Relaxed point defects in Li4GaAl3O8 (P1)

Each is one defect in a periodic cell, named by the atoms that it adds and removes. Nearby atoms may have rearranged, and its site needn't be the most stable one. Unless it was free, the lattice is the bulk crystal's, which may come from another functional.

One Ga vacancy (Al24Ga7Li32O64, net moment 3 μB), relaxed in r2SCAN:
127
Lattice="-0.0033 6.2781 -9.8274 -0.0036 6.2891 9.8344 10.5766 12.567 9.8378" pbc="T T T"
O 0.532 7.197 -7.866
O 2.191 10.331 -5.416
Ga 0.423 3.935 -4.91
Li 0.437 7.066 -4.949
O 0.333 3.818 -3.066
O 0.314 10.088 -3.077
O 2.945 11.91 -3.142
O 0.533 7.217 -2.959
O 3.174 8.482 -2.941
O 5.821 13.494 -2.926
Al 2.217 7.071 -2.457
Li 2.216 10.196 -2.484
Li 4.837 11.799 -2.472
O 2.299 6.939 -0.692
O 2.303 13.202 -0.683
O 4.923 14.986 -0.664
O 2.188 10.323 -0.487
O 4.742 11.704 -0.486
O 7.477 16.617 -0.479
Al 3.074 5.548 0.033
Li 0.475 7.063 0.01
Li 3.075 8.627 -0.015
Ga 0.419 10.221 0.014
Ga 5.695 10.21 0.023
Al 3.057 11.778 0.019
Li 5.72 13.34 -0.006
O 2.964 5.649 1.779
O 2.955 11.907 1.778
O 8.241 18.196 1.779
O 0.315 10.099 1.86
O 5.608 10.088 1.869
O 5.604 16.374 1.869
O 0.332 3.858 1.973
O 0.534 7.235 1.973
O 3.172 8.49 1.986
O 5.818 13.497 1.978
O 3.174 14.754 1.994
O 8.459 14.763 1.98
Li 2.231 3.917 2.37
Li 2.221 10.2 2.444
Li 4.841 11.801 2.448
Li 7.51 16.481 2.443
Li 10.126 18.083 2.442
Al 2.213 7.084 2.481
Al 4.859 8.612 2.484
Al 2.212 13.35 2.476
Al 7.504 13.357 2.477
Al 4.859 14.895 2.486
O 2.296 6.942 4.239
O 4.932 8.705 4.249
O 2.293 13.214 4.236
O 7.586 13.223 4.238
O 4.927 14.989 4.25
O 7.581 19.499 4.238
O 10.216 21.278 4.199
O 2.19 10.332 4.429
O 4.747 11.71 4.431
O 7.475 16.614 4.43
O 4.74 17.997 4.437
O 10.031 17.992 4.422
Ga 0.422 3.944 4.899
Al 3.057 5.509 4.926
Li 0.433 7.079 4.912
Li 3.082 8.626 4.905
Ga 5.715 10.221 4.94
Al 3.059 11.79 4.932
Al 8.355 11.797 4.932
Li 5.73 13.349 4.912
Li 3.073 14.912 4.892
Li 8.374 14.911 4.909
Ga 5.709 16.505 4.939
Al 8.346 18.071 4.932
O 2.958 11.918 6.689
O 8.255 11.927 6.692
O 8.244 18.192 6.689
O 5.614 10.093 6.786
O 5.606 16.379 6.785
O 0.527 7.248 6.912
O 3.178 8.483 6.888
O 5.828 13.506 6.898
O 8.473 14.788 6.907
O 8.46 21.047 6.9
Li 2.193 10.201 7.342
Al 2.218 7.08 7.385
Al 4.861 8.617 7.396
Li 7.521 10.205 7.355
Li 4.843 11.807 7.355
Al 7.52 13.373 7.39
Al 4.857 14.9 7.394
Al 10.16 14.941 7.427
Li 7.511 16.488 7.364
Li 10.158 18.057 7.355
Al 7.51 19.634 7.388
Al 10.151 21.18 7.39
O 7.594 13.23 9.153
O 10.132 14.913 9.211
O 4.914 14.986 9.162
O 7.589 19.489 9.155
O 10.221 21.272 9.156
O 2.432 10.276 9.281
O 4.752 11.722 9.344
O 7.454 16.609 9.349
O 9.982 18.132 9.279
O 10.034 24.281 9.347
Li 0.478 7.082 9.835
Al 8.355 11.8 9.847
Li 5.739 13.363 9.822
Li 8.374 21.187 9.819
Li 3.063 8.567 9.858
Ga 5.713 10.222 9.852
Li 8.346 14.954 9.856
Al 8.32 18.046 9.873
O 8.227 18.192 11.622
O 5.81 13.5 11.81
O 8.44 14.772 11.814
Al 10.141 14.89 12.246
Li 10.131 18.118 12.212
Li 4.842 11.808 12.286
Al 7.498 13.357 12.304
Li 7.511 16.484 12.297
Al 10.143 21.191 12.313
O 10.209 21.28 14.076
O 7.479 16.625 14.276
O 10.035 18.011 14.252
Li 5.728 13.353 14.745
Li 8.373 14.914 14.719
Li 10.135 18.102 17.19
